Relaxed point defects in BaZrO3 (Pm-3m)

Each is one defect in a periodic cell, named by the atoms that it adds and removes. Nearby atoms may have rearranged, and its site needn't be the most stable one. Unless it was free, the lattice is the bulk crystal's, which may come from another functional.

One O vacancy (Ba12O35Zr12, charge +1, atomic moments summing to 0.3 μB), loosely relaxed in r2SCAN:
59
Lattice="4.2052 8.4103 4.2052 4.2052 4.2052 -8.4103 -4.2052 8.4103 -4.2052" pbc="T T T"
Ba 2.107 10.497 -10.493
O 0.084 12.617 -10.535
Ba 2.114 14.731 -10.494
O 2.101 8.376 -8.374
O -0.001 10.51 -8.409
O 4.194 10.507 -8.404
Zr 0.011 12.62 -8.415
O 2.104 12.613 -8.365
Zr 4.198 12.617 -8.415
O 4.205 14.72 -8.404
O 2.113 16.852 -8.403
Ba 2.102 6.306 -6.308
O -0.082 8.402 -6.286
O 4.21 8.409 -6.302
Ba -2.108 10.524 -6.328
Ba 2.121 10.531 -6.335
O -0.027 12.612 -6.31
O 4.223 12.607 -6.309
Ba 2.102 14.715 -6.308
O 4.23 16.821 -6.305
Zr -0.004 4.214 -4.206
O 2.105 4.235 -4.244
O -0.096 6.33 -4.21
O 4.215 6.316 -4.206
Zr 0.093 8.411 -4.202
O 2.092 8.403 -4.221
Zr 4.238 8.416 -4.2
O -0.112 10.485 -4.211
O 4.205 10.51 -4.204
Zr -0.013 12.601 -4.206
O 2.092 12.581 -4.215
Zr 4.173 12.605 -4.211
O 6.319 12.616 -4.186
Zr 8.318 12.609 -4.209
O -0.001 14.711 -4.21
O 4.197 14.705 -4.206
O 2.101 16.817 -4.247
Zr 4.193 16.811 -4.201
O 0.001 4.202 -2.103
Ba 2.129 6.285 -2.077
O -0.078 8.411 -2.123
O 4.19 8.412 -2.102
Ba 2.123 10.53 -2.069
Ba 6.289 10.49 -2.075
O 0.001 12.612 -2.103
O 4.198 12.614 -2.108
Ba 2.092 14.7 -2.122
O 0.095 2.075 0.006
Zr 0.004 4.192 0.001
O 2.098 4.255 0.007
O 2.102 8.409 -0.002
Zr 4.212 8.404 0.004
O 4.218 10.514 -0.008
Zr 0.013 12.624 0
O 2.107 12.559 -0.005
O 0.114 14.741 0.004
Ba 2.082 6.286 2.069
O 4.281 8.406 2.123
Ba 2.076 10.531 2.077
